Relaxed surfaces of ZnTiN2 (Pna21)

Miller indices refer to the conventional cell with roughly a = 5.7 Å, b = 6.5 Å, c = 5.2 Å. A slab's termination, or an adsorbate's site, needn't be the most stable one. Unless it was free, the lattice is the bulk crystal's, which may come from another functional.

A (100) slab (16 N, 8 Ti and 8 Zn atoms), relaxed in r2SCAN+rVV10:
32
Lattice="5.1726 0 0 0 6.5113 0 0 0 24.167" pbc="T T F"
Ti 2.61 2.412 7.394
N 4.407 2.468 7.436
N 4.645 5.609 7.442
Zn 2.768 5.657 7.759
N 1.935 3.949 8.222
Zn 5.164 0.795 8.259
N 2.028 0.885 8.335
Ti 5.129 4.079 8.268
Ti 2.576 0.862 10.226
Zn 2.595 4.064 10.226
N 4.621 4.146 10.172
N 4.483 0.786 10.269
N 1.915 5.789 11.049
Ti 5.152 5.713 11.108
N 2.024 2.403 11.203
Zn 5.157 2.476 11.16
Zn 2.571 5.731 13.007
N 4.61 5.658 12.964
Ti 2.566 2.457 13.059
N 4.501 2.533 13.118
Zn 0.009 0.808 13.941
N 1.897 4.041 13.898
Ti 5.162 4.117 13.941
N 2.035 0.89 13.995
N 4.614 4.141 15.832
N 4.521 0.693 15.945
Ti 2.543 0.823 15.899
Zn 2.577 4.051 15.908
Zn 0.182 2.402 16.408
N 2.058 2.353 16.725
N 1.82 5.724 16.731
Ti 0.024 5.668 16.773

A (010) slab (16 N, 8 Ti and 8 Zn atoms), relaxed in r2SCAN+rVV10:
32
Lattice="5.1726 0 0 0 5.6413 0 0 0 26.2248" pbc="T T F"
Ti 2.617 2.342 7.397
N 4.394 2.413 7.374
N 2.034 0.552 7.505
Zn 0.105 0.751 7.718
N 2.031 3.332 8.93
Zn 5.156 3.327 9.001
Ti 2.587 5.184 9.012
N 4.509 5.242 9.127
N 1.916 0.404 10.602
Zn 2.582 2.342 10.638
Ti 0.002 0.476 10.709
N 4.626 2.322 10.733
Ti 5.171 3.291 12.296
Zn 2.586 5.149 12.292
N 4.624 5.136 12.254
N 1.921 3.219 12.354
Zn -0.001 0.492 13.932
Ti 2.585 2.35 13.929
N 4.507 2.422 13.871
N 2.038 0.505 13.971
N 2.039 3.319 15.492
Ti 2.588 5.165 15.516
Zn 5.169 3.3 15.587
N 4.503 5.237 15.622
N 1.923 0.399 17.097
Ti 0.001 0.457 17.212
Zn 2.57 2.314 17.224
N 4.617 2.309 17.295
Zn 2.692 4.891 18.507
N 4.621 5.089 18.72
Ti 0.03 3.3 18.827
N 1.808 3.229 18.851

A (110) slab (24 N, 12 Ti and 12 Zn atoms), relaxed in r2SCAN+rVV10 with the first 16 atoms held:
48
Lattice="5.1726 0 0 0 8.6151 0 0 0 26.7863" pbc="T T F"
Zn 0.002 0.943 11.614
N 2.04 0.9 11.669
Ti 2.583 7.697 11.954
N 4.504 7.691 12.053
N 1.918 3.909 12.66
Ti 5.17 4.009 12.668
Ti 2.583 2.152 13.026
N 4.504 2.252 13.034
N 1.918 7.085 13.641
Ti 5.17 7.078 13.74
N 4.627 5.26 14.025
Zn 2.588 5.217 14.081
Zn 0.002 1.55 14.82
N 2.04 1.611 14.785
Zn 2.588 8.304 15.138
N 4.627 8.244 15.173
N 1.994 5.746 7.465
Ti 2.568 4.015 7.724
Zn 0.074 5.71 7.744
N 4.428 3.954 7.808
N 1.835 0.232 8.397
Ti 0.008 0.34 8.406
Ti 2.532 7.094 8.719
N 4.481 7.225 8.698
N 1.894 3.37 9.352
Ti 5.137 3.354 9.487
N 4.607 1.514 9.739
Zn 2.557 1.493 9.829
N 2.037 6.54 10.473
Zn 0 6.487 10.608
Zn 2.574 4.625 10.902
N 4.618 4.553 10.862
Zn 0.02 4.61 15.911
N 2.054 4.595 15.9
Ti 2.609 2.804 16.229
N 4.513 2.755 16.304
N 1.912 7.638 16.905
Ti 5.171 7.698 16.986
Ti 2.583 5.867 17.335
N 4.522 5.926 17.299
N 1.948 2.184 17.938
Zn 2.696 0.387 18.051
Ti 0.003 2.112 18.077
N 4.598 0.31 18.261
Zn 0.143 4.996 18.874
N 2.02 5.296 18.965
Zn 2.749 3.547 19.2
N 4.613 3.292 19.37

A (120) slab (32 N, 16 Ti and 16 Zn atoms), relaxed in r2SCAN+rVV10:
64
Lattice="5.1726 0 0 0 13.0266 0 0 0 24.2806" pbc="T T F"
N 1.808 0.017 7.425
Ti 0.06 0.049 7.465
N 2.07 3.368 7.464
N 1.828 9.721 7.46
Ti 0.026 9.79 7.461
N 2.017 6.572 7.551
Zn 0.209 3.294 7.788
Zn 0.128 6.563 7.852
N 4.603 11.403 8.226
Zn 2.589 1.66 8.259
Ti 2.584 4.882 8.32
Ti 2.54 8.156 8.342
N 4.501 8.289 8.331
Zn 2.542 11.43 8.313
N 4.626 1.574 8.413
N 4.528 4.913 8.499
N 1.905 4.868 10.191
N 2.032 8.21 10.211
N 1.906 1.525 10.292
Ti 5.167 1.618 10.282
Ti 0.014 4.878 10.32
Zn 0.005 8.174 10.332
N 2.023 11.378 10.301
Zn 5.165 11.421 10.257
N 4.619 3.238 11.141
N 4.493 0.068 11.168
Zn 2.574 3.24 11.169
Zn 2.576 6.5 11.171
Ti 2.568 9.769 11.183
Ti 2.567 13.01 11.182
N 4.619 6.475 11.251
N 4.49 9.811 11.285
N 2.033 0.042 13.029
N 1.903 9.733 12.995
Zn 5.162 0.017 13.109
N 2.033 3.279 13.139
Zn 5.161 3.277 13.112
N 1.907 6.449 13.112
Ti 5.153 6.534 13.099
Ti 5.155 9.775 13.098
Zn 2.592 11.37 13.948
Ti 2.601 1.64 13.96
Ti 2.581 4.9 13.998
N 4.492 4.992 13.989
Zn 2.579 8.123 14.023
N 4.61 8.166 13.979
N 4.491 1.649 14.089
N 4.619 11.334 14.069
N 1.942 1.604 15.781
N 2.04 4.943 15.868
N 1.914 11.255 15.949
Ti 5.126 11.388 15.939
Ti 5.17 1.636 15.961
Zn 0.003 4.858 16.021
Zn 5.128 8.114 15.968
N 2.017 8.141 16.054
Zn 2.715 12.981 16.428
Zn 2.795 3.223 16.492
N 4.603 12.972 16.73
N 4.656 3.15 16.816
Ti 2.646 6.468 16.815
Ti 2.613 9.754 16.819
N 4.414 9.823 16.821
N 4.394 6.5 16.856

A (320) slab (56 N, 28 Ti and 28 Zn atoms), relaxed in r2SCAN+rVV10 with the first 64 atoms held:
112
Lattice="5.1726 0 0 0 22.558 0 0 0 26.1299" pbc="T T F"
N 1.918 5.195 10.519
Zn 2.588 3.278 10.598
N 4.627 3.331 10.552
Ti 5.17 5.17 10.616
Ti 2.583 8.927 10.612
N 4.504 9.024 10.638
N 1.918 10.722 10.584
Ti 5.17 10.818 10.611
Ti 2.583 14.576 10.607
Zn 0.002 16.467 10.624
N 4.627 20.142 10.614
Zn 2.588 20.208 10.592
Zn 0.002 22.096 10.631
N 2.04 22.162 10.608
N 4.504 14.551 10.703
N 2.04 16.415 10.67
N 1.918 13.655 12.148
Ti 2.583 0.478 12.235
N 4.627 6.044 12.243
Zn 2.588 6.11 12.22
N 2.04 8.064 12.237
Zn 2.588 11.738 12.226
N 4.627 11.791 12.18
Ti 5.17 13.63 12.244
Ti 2.583 17.387 12.24
N 1.918 19.182 12.213
Ti 5.17 19.278 12.239
N 4.504 0.452 12.332
N 2.04 2.317 12.299
Zn 0.002 2.369 12.253
Zn 0.002 7.998 12.259
N 4.504 17.484 12.267
N 1.918 5.084 13.841
Zn 2.588 14.57 13.848
N 4.627 20.251 13.809
N 1.918 22.115 13.776
Ti 2.583 3.289 13.868
N 4.504 3.385 13.895
Ti 5.17 5.18 13.867
Ti 2.583 8.937 13.863
Zn 0.002 10.829 13.881
N 2.04 10.777 13.927
N 4.627 14.504 13.871
Zn 0.002 16.457 13.888
N 2.04 16.524 13.865
Zn 2.588 20.198 13.855
Ti 5.17 22.09 13.873
N 4.504 8.912 13.96
N 4.627 6.153 15.437
N 1.918 8.017 15.404
N 4.627 0.406 15.499
Zn 2.588 0.472 15.477
Zn 0.002 2.359 15.516
N 2.04 2.425 15.493
Zn 2.588 6.1 15.483
Ti 5.17 7.992 15.501
Ti 2.583 11.749 15.497
N 4.504 11.845 15.523
N 1.918 13.544 15.469
Ti 5.17 13.64 15.496
Ti 2.583 17.397 15.492
Zn 0.002 19.289 15.509
N 4.504 17.372 15.588
N 2.04 19.236 15.555
N 4.389 20.218 7.391
Ti 2.572 20.262 7.361
N 1.982 22.037 7.506
Zn 0.063 21.89 7.737
N 1.935 19.291 8.805
Ti 5.116 19.19 8.946
Ti 2.523 0.51 8.98
N 4.481 0.674 8.972
N 1.827 2.316 8.979
Ti 0.006 2.409 9.011
Ti 2.584 6.119 9
N 4.634 17.488 9.003
N 4.463 6.037 9.07
N 2.02 7.818 9.099
N 4.64 11.659 9.089
N 2.035 13.723 9.067
Zn 2.77 11.972 9.233
Zn 0.163 13.444 9.235
Zn 2.737 17.514 9.244
Zn 0.077 7.84 9.321
Zn 0.19 10.773 16.846
Zn 2.705 14.698 16.823
N 2.062 10.846 17.043
N 4.606 14.577 17.009
Ti 2.556 3.329 17.111
Zn 5.142 5.229 17.144
Zn 2.574 9.014 17.132
N 1.941 16.472 17.064
N 1.904 22.088 17.118
N 4.479 3.32 17.238
N 2.015 5.188 17.191
N 4.63 8.854 17.179
Ti 5.168 16.391 17.187
Ti 2.577 20.222 17.169
N 4.546 20.367 17.175
Ti 0 22.117 17.165
Zn 2.666 0.686 18.438
Zn 2.766 17.591 18.524
Zn 0.181 19.048 18.496
N 4.599 0.69 18.673
N 1.859 2.48 18.664
Ti 2.551 6.142 18.701
N 1.825 7.835 18.713
Ti 5.143 8.002 18.717
N 4.627 17.301 18.697
N 2.055 19.375 18.661
Ti 5.156 2.391 18.752
N 4.419 6.28 18.769

A (210) slab (32 N, 16 Ti and 16 Zn atoms), relaxed in r2SCAN+rVV10 with the first 24 atoms held:
64
Lattice="5.1726 0 0 0 14.1919 0 0 0 24.626" pbc="T T F"
Ti 2.583 11.023 10.581
N 4.504 10.987 10.674
Zn 0.002 12.9 10.816
N 2.04 12.843 10.856
Zn 2.588 2.428 11.213
N 4.627 2.36 11.227
Zn 0.002 4.299 11.468
N 2.04 4.367 11.453
N 4.627 8.076 11.825
Zn 2.588 8.019 11.865
N 1.918 9.932 12.006
Ti 5.17 9.896 12.1
Ti 2.583 13.629 12.526
N 4.504 13.721 12.564
N 1.918 1.223 12.705
Ti 5.17 1.316 12.743
Ti 2.583 5.048 13.169
N 4.504 5.012 13.263
Zn 0.002 6.926 13.404
N 2.04 6.868 13.444
Zn 2.588 10.645 13.801
N 4.627 10.577 13.816
N 2.04 12.584 14.042
Zn 0.002 12.516 14.056
Ti 2.549 11.416 7.388
N 4.402 11.563 7.39
N 1.825 13.126 7.523
Ti 5.128 13.253 7.609
Ti 2.566 2.781 8.015
N 4.435 2.685 8.078
N 1.999 4.475 8.292
Zn 0.066 4.422 8.533
N 4.632 8.382 8.685
N 2.026 10.355 8.797
Zn 2.755 8.471 8.938
Zn 5.145 10.236 8.857
N 4.596 14.004 9.212
Zn 2.551 13.961 9.296
N 1.887 1.675 9.377
Ti 5.134 1.653 9.539
Ti 2.566 5.389 9.925
N 4.471 5.478 9.939
N 1.912 7.175 10.091
Ti 5.143 7.321 10.094
N 4.615 2.037 14.393
Zn 2.608 2.054 14.557
N 1.948 3.952 14.594
Ti 0.01 3.887 14.728
Ti 2.581 7.656 15.173
N 4.532 7.762 15.17
N 1.903 9.482 15.303
Ti 5.17 9.535 15.374
Zn 0.147 0.798 15.733
Ti 2.53 13.333 15.827
N 4.5 13.22 15.918
N 2.034 0.856 15.976
Zn 2.775 4.876 16.208
N 4.648 4.571 16.323
Zn 0.163 6.365 16.352
N 2.046 6.609 16.553
Zn 2.659 10.508 16.766
N 4.588 10.404 16.979
N 1.811 12.178 17.247
Ti 5.159 12.116 17.3

A (110) slab (48 N, 24 Ti and 24 Zn atoms), relaxed in r2SCAN+rVV10:
96
Lattice="5.1726 0 0 0 17.2303 0 0 0 27.8785" pbc="T T F"
N 2.077 15.21 7.419
Zn 0.217 14.926 7.629
N 4.656 13.168 7.817
Zn 2.779 13.503 7.925
N 2.002 1.002 8.549
N 2.008 9.329 8.557
Ti 2.585 16.37 8.709
Zn 0.108 0.848 8.807
Ti 2.556 7.633 8.814
Zn 0.07 9.344 8.8
N 4.434 7.542 8.895
N 4.532 16.31 8.864
Ti 5.169 12.582 9.433
N 1.809 4.02 9.464
Ti 5.161 4.064 9.51
N 1.96 12.465 9.461
Ti 2.523 2.225 9.801
N 4.498 2.356 9.822
Ti 2.581 10.73 9.802
N 4.487 10.769 9.843
N 1.89 7.062 10.477
N 1.913 15.699 10.461
Ti 5.135 7.03 10.606
Ti 0.008 15.658 10.566
N 4.628 13.854 10.845
Zn 2.556 5.187 10.932
N 4.608 5.207 10.898
Zn 2.588 13.842 10.885
N 2.03 1.642 11.591
N 2.026 10.228 11.595
Zn 0 1.539 11.686
Zn 5.165 10.191 11.669
Zn 2.574 16.91 11.93
N 4.604 8.225 11.994
Zn 2.568 8.34 11.97
N 4.62 16.867 11.995
Zn 5.164 13.272 12.684
N 2.026 4.597 12.774
Zn 5.169 4.603 12.768
N 2.034 13.211 12.757
Ti 2.57 2.758 13.044
Ti 2.568 11.409 13.023
N 4.489 11.39 13.146
N 4.49 2.758 13.155
N 1.905 7.6 13.739
N 1.908 16.222 13.749
Ti 5.158 7.701 13.76
Ti 5.158 16.314 13.756
Ti 2.571 5.847 14.119
N 4.492 5.948 14.139
Ti 2.572 14.465 14.123
N 4.495 14.557 14.13
N 1.903 2.159 14.732
N 1.904 10.79 14.724
Ti 5.157 10.79 14.835
Ti 5.154 2.14 14.856
N 4.62 0.338 15.122
Zn 2.583 8.945 15.111
N 4.613 8.952 15.104
Zn 2.577 0.277 15.195
Zn 5.154 5.209 15.909
N 2.018 5.324 15.885
N 2.034 13.912 15.883
Zn 5.16 13.869 15.948
Zn 2.579 3.358 16.21
Zn 2.586 12.01 16.193
N 4.613 3.321 16.284
N 4.616 11.906 16.288
Zn 5.142 8.361 16.947
N 2.021 8.342 16.98
Zn 0.002 16.937 16.993
N 2.042 16.925 17.033
Ti 2.549 6.519 17.272
Ti 2.594 15.121 17.313
N 4.477 6.486 17.402
N 4.499 15.08 17.417
N 1.901 2.78 18.035
Ti 5.168 2.818 18.077
N 1.912 11.192 18.056
Ti 5.109 11.324 18.078
Ti 2.583 0.967 18.445
N 4.546 1.084 18.417
Ti 2.575 9.485 18.369
N 4.396 9.529 18.414
N 1.848 6.007 18.983
N 1.946 14.469 19.015
Zn 2.656 4.205 19.079
Ti 5.142 5.916 19.065
Zn 2.695 12.7 19.071
Ti 5.171 14.409 19.169
N 4.594 4.219 19.321
N 4.589 12.546 19.33
Zn 0.193 0.046 19.954
N 2.069 0.38 20.061
Zn 2.803 15.853 20.249
N 4.664 15.569 20.46

A (210) slab (64 N, 32 Ti and 32 Zn atoms), relaxed in r2SCAN+rVV10:
128
Lattice="5.1726 0 0 0 28.3838 0 0 0 25.269" pbc="T T F"
Ti 2.524 25.775 7.522
N 4.378 25.93 7.505
N 1.802 27.482 7.681
Ti 2.547 17.124 7.836
Ti 5.09 27.617 7.793
N 4.371 17.052 7.854
Ti 2.579 2.624 8.136
N 4.478 2.475 8.157
N 1.964 18.836 8.214
N 2.039 4.314 8.343
Zn 0.03 18.7 8.428
Zn 0.098 4.269 8.584
N 4.703 8.201 8.684
N 4.606 22.713 8.707
Zn 2.824 8.474 8.89
N 2.12 10.257 8.853
Zn 5.12 24.562 8.935
N 2 24.689 8.913
Zn 0.247 9.949 9.008
Zn 2.729 22.798 8.976
N 4.615 14.127 9.141
Ti 5.094 15.841 9.25
N 1.899 15.952 9.151
Zn 2.72 14.164 9.389
N 4.62 28.132 9.481
Zn 2.562 28.152 9.535
N 1.916 1.652 9.601
Ti 5.167 1.604 9.73
Ti 2.547 19.68 9.823
N 4.457 19.762 9.88
Ti 2.616 5.318 9.953
N 4.525 5.341 9.98
N 1.999 7.079 10.091
Ti 0.035 7.2 10.089
N 1.894 21.469 10.095
Ti 5.129 21.587 10.055
Ti 2.624 11.004 10.415
Zn 0.021 12.847 10.509
N 4.567 10.949 10.563
N 2.032 12.887 10.689
Ti 2.558 25.269 10.738
N 4.464 25.216 10.792
N 4.596 16.593 11.026
Zn 2.56 16.686 10.998
N 2.014 27.046 11.077
Zn 5.162 27.059 11.137
N 2.01 18.615 11.343
N 4.61 2.337 11.358
Zn 5.14 18.508 11.359
Zn 2.58 2.451 11.453
N 2.06 4.36 11.524
Zn 0.03 4.325 11.622
N 4.672 8.046 11.789
N 4.598 22.289 11.825
Zn 2.63 7.986 11.867
N 1.95 9.911 11.918
Zn 2.567 22.206 11.916
Ti 0.034 9.863 12.008
N 1.892 24.128 12.089
Ti 5.128 24.071 12.193
Ti 2.571 13.62 12.339
N 4.484 13.723 12.383
N 1.9 15.426 12.456
Ti 5.144 15.495 12.476
Ti 2.558 27.833 12.793
N 4.486 27.902 12.813
N 1.898 1.221 12.886
Ti 5.157 1.324 12.93
Ti 2.542 19.257 13.076
N 4.478 19.2 13.18
Ti 2.62 5.082 13.261
N 4.536 5.033 13.351
Zn 0.044 6.958 13.402
N 2.011 21.04 13.444
Zn 5.154 21.122 13.353
N 2.086 6.898 13.48
Zn 2.616 10.62 13.647
N 4.646 10.584 13.745
Zn 5.166 12.494 13.816
N 2.023 12.608 13.911
N 4.596 24.713 13.926
Zn 2.553 24.82 13.91
Zn 2.576 16.269 14.132
N 4.601 16.282 14.192
N 2.01 26.735 14.243
Zn 5.146 26.643 14.271
N 1.877 18.112 14.477
Ti 5.144 18.059 14.531
N 4.618 2.058 14.58
N 1.981 3.995 14.706
Zn 2.607 2.098 14.76
Ti 0.037 3.941 14.854
Ti 2.621 7.745 15.18
N 4.585 7.865 15.178
Ti 2.543 21.741 15.214
N 4.48 21.859 15.174
Ti 0.03 9.627 15.316
N 1.938 9.604 15.289
N 1.87 23.566 15.389
Ti 5.133 23.648 15.446
Ti 2.581 13.34 15.539
N 4.503 13.293 15.668
Zn 5.148 15.176 15.734
N 2.034 15.196 15.789
Zn 0.133 0.78 15.88
Ti 2.508 27.487 16.019
N 2.029 0.817 16.128
N 4.485 27.376 16.118
Zn 2.833 4.995 16.261
Zn 2.534 18.766 16.334
Zn 0.143 20.53 16.293
N 4.706 4.687 16.416
Zn 0.237 6.471 16.379
N 4.586 18.64 16.356
N 2.117 6.744 16.585
N 2.02 20.615 16.562
Zn 2.684 10.675 16.685
Zn 2.617 24.628 16.841
N 4.625 10.63 16.926
Ti 5.165 12.32 17.133
N 1.892 12.469 17.112
N 4.55 24.492 17.055
Ti 5.133 26.205 17.433
N 1.785 26.276 17.415
Ti 2.504 15.712 17.476
N 4.388 15.846 17.588
Ti 5.11 17.553 17.747
N 1.792 17.398 17.764
